Relaxed crystal structures

Rb2SnAs2 (Ibam), relaxed in PBE:
{"group": "Ibam", "cell": {"a": 7.59, "b": 14.198, "c": 7.06}, "sites": [["Rb", "8j", 0.1599, 0.3555, 0], ["Sn", "4a", 0, 0, 0.25], ["As", "8j", 0.1799, 0.1036, 0]]}

Ba2ZnBi2 (Ibam), relaxed in PBE:
{"group": "Ibam", "cell": {"a": 7.381, "b": 14.52, "c": 7.191}, "sites": [["Ba", "8j", 0.2088, 0.3658, 0], ["Zn", "4a", 0, 0, 0.25], ["Bi", "8j", 0.2096, 0.1138, 0]]}

Ba2ZnSb2 (Ibam), relaxed in PBE:
{"group": "Ibam", "cell": {"a": 7.258, "b": 14.271, "c": 7.04}, "sites": [["Ba", "8j", 0.2055, 0.364, 0], ["Zn", "4a", 0, 0, 0.25], ["Sb", "8j", 0.2064, 0.1111, 0]]}

Ba2HgBi2 (Ibam), relaxed in PBE:
{"group": "Ibam", "cell": {"a": 7.478, "b": 14.736, "c": 7.431}, "sites": [["Ba", "8j", 0.2121, 0.367, 0], ["Hg", "4a", 0, 0, 0.25], ["Bi", "8j", 0.2238, 0.1211, 0]]}

Ba2CdBi2 (Ibam), relaxed in PBE:
{"group": "Ibam", "cell": {"a": 7.542, "b": 14.727, "c": 7.335}, "sites": [["Ba", "8j", 0.2034, 0.3644, 0], ["Cd", "4a", 0, 0, 0.25], ["Bi", "8j", 0.2209, 0.1186, 0]]}

Ba2HgSb2 (Ibam), relaxed in PBE:
{"group": "Ibam", "cell": {"a": 7.369, "b": 14.471, "c": 7.288}, "sites": [["Ba", "8j", 0.207, 0.3647, 0], ["Hg", "4a", 0, 0, 0.25], ["Sb", "8j", 0.2205, 0.118, 0]]}

Rb2SnBi2 (Ibam), relaxed in PBE:
{"group": "Ibam", "cell": {"a": 7.981, "b": 15.358, "c": 7.785}, "sites": [["Rb", "8j", 0.1704, 0.365, 0], ["Sn", "4a", 0, 0, 0.25], ["Bi", "8j", 0.1768, 0.1133, 0]]}

Rb2PbBi2 (Ibam), relaxed in PBE:
{"group": "Ibam", "cell": {"a": 8.013, "b": 15.468, "c": 7.945}, "sites": [["Rb", "8j", 0.1716, 0.3652, 0], ["Pb", "4a", 0, 0, 0.25], ["Bi", "8j", 0.183, 0.1164, 0]]}

K2SnBi2 (Ibam), relaxed in PBE:
{"group": "Ibam", "cell": {"a": 7.674, "b": 14.809, "c": 7.755}, "sites": [["K", "8j", 0.1705, 0.3676, 0], ["Sn", "4a", 0, 0, 0.25], ["Bi", "8j", 0.1831, 0.1182, 0]]}

Sr2ZnBi2 (Ibam), relaxed in PBE:
{"group": "Ibam", "cell": {"a": 7.088, "b": 13.927, "c": 6.967}, "sites": [["Sr", "8j", 0.2069, 0.3666, 0], ["Zn", "4a", 0, 0, 0.25], ["Bi", "8j", 0.2179, 0.1196, 0]]}

Sr2ZnSb2 (Ibam), relaxed in PBE:
{"group": "Ibam", "cell": {"a": 6.958, "b": 13.657, "c": 6.817}, "sites": [["Sr", "8j", 0.2038, 0.3638, 0], ["Zn", "4a", 0, 0, 0.25], ["Sb", "8j", 0.2159, 0.1165, 0]]}

Ca2ZnAs2 (Ibam), relaxed in PBE:
{"group": "Ibam", "cell": {"a": 6.447, "b": 12.236, "c": 6.116}, "sites": [["Ca", "8j", 0.19, 0.3615, 0], ["Zn", "4a", 0, 0, 0.25], ["As", "8j", 0.2249, 0.1185, 0]]}

Sr2MgBi2 (Ibam), relaxed in PBE:
{"group": "Ibam", "cell": {"a": 7.437, "b": 14.03, "c": 6.957}, "sites": [["Sr", "8j", 0.1867, 0.3609, 0], ["Mg", "4a", 0, 0, 0.25], ["Bi", "8j", 0.2265, 0.1188, 0]]}

Ca2ZnSb2 (Ibam), relaxed in PBE:
{"group": "Ibam", "cell": {"a": 6.697, "b": 13.095, "c": 6.551}, "sites": [["Ca", "8j", 0.2041, 0.3653, 0], ["Zn", "4a", 0, 0, 0.25], ["Sb", "8j", 0.2261, 0.122, 0]]}
